Relaxed surfaces of MnAl2 (C2/c)

Miller indices refer to the conventional cell with roughly a = 4.7 Å, b = 8.2 Å, c = 13.3 Å, beta = 90.3°. A slab's termination, or an adsorbate's site, needn't be the most stable one. Unless it was free, the lattice is the bulk crystal's, which may come from another functional.

A (001) slab (24 Al and 12 Mn atoms), relaxed in r2SCAN with the first 12 atoms held:
36
Lattice="4.7261 0 0 0.0858 8.151 0 0 0 25.3276" pbc="T T F"
Al 1.016 2.226 11.549
Al 3.421 6.301 11.549
Mn 3.352 0.876 11.581
Al 3.352 3.597 11.555
Mn 1.032 4.952 11.581
Al 1.032 7.672 11.555
Mn 0.391 0.89 13.748
Mn 2.797 4.965 13.748
Al 2.737 2.24 13.761
Al 0.416 3.615 13.766
Al 0.417 6.315 13.761
Al 2.822 7.691 13.766
Mn 0.417 0.784 7.136
Al 2.771 2.137 7.06
Al 0.43 3.476 7.066
Mn 2.823 4.86 7.136
Al 0.451 6.212 7.06
Al 2.836 7.551 7.066
Al 1.925 0.665 9.349
Al 4.256 2 9.348
Al 4.331 4.741 9.349
Al 1.936 6.075 9.348
Mn 1.919 3.368 9.353
Mn 4.325 7.444 9.353
Al 1.808 0.75 15.969
Al 4.219 2.093 15.973
Mn 1.822 3.457 16.016
Al 4.214 4.826 15.969
Al 1.898 6.169 15.973
Mn 4.228 7.533 16.016
Mn 3.521 3.456 18.138
Mn 1.201 7.531 18.138
Al 3.458 0.754 18.257
Al 1.112 2.112 18.268
Al 1.138 4.829 18.257
Al 3.518 6.187 18.268

A (001) slab (24 Al and 12 Mn atoms), relaxed in r2SCAN with the first 12 atoms held:
36
Lattice="4.7261 0 0 0.0858 8.151 0 0 0 25.325" pbc="T T F"
Mn 0.549 0.587 11.543
Mn 2.955 4.663 11.543
Al 2.896 1.937 11.555
Al 0.575 3.313 11.561
Al 0.576 6.012 11.555
Al 2.981 7.388 11.561
Al 1.99 0.46 13.764
Al 4.395 1.836 13.77
Mn 2.015 3.186 13.782
Al 4.396 4.536 13.764
Al 2.075 5.911 13.77
Mn 4.421 7.261 13.782
Al 2.026 0.465 7.048
Al 4.432 4.54 7.048
Al 4.389 1.788 7.056
Mn 2.061 3.147 7.142
Al 2.069 5.863 7.056
Mn 4.467 7.222 7.142
Al 1.172 1.912 9.341
Al 3.545 3.314 9.341
Al 3.578 5.988 9.341
Al 1.225 7.39 9.341
Mn 3.521 0.592 9.361
Mn 1.201 4.668 9.361
Al 3.745 0.459 15.984
Al 1.392 1.86 15.984
Mn 3.77 3.181 15.964
Al 1.425 4.534 15.984
Al 3.798 5.936 15.984
Mn 1.45 7.256 15.964
Mn 0.504 0.626 18.183
Mn 2.909 4.702 18.183
Al 2.901 1.985 18.269
Al 0.538 3.308 18.277
Al 0.581 6.061 18.269
Al 2.944 7.384 18.277
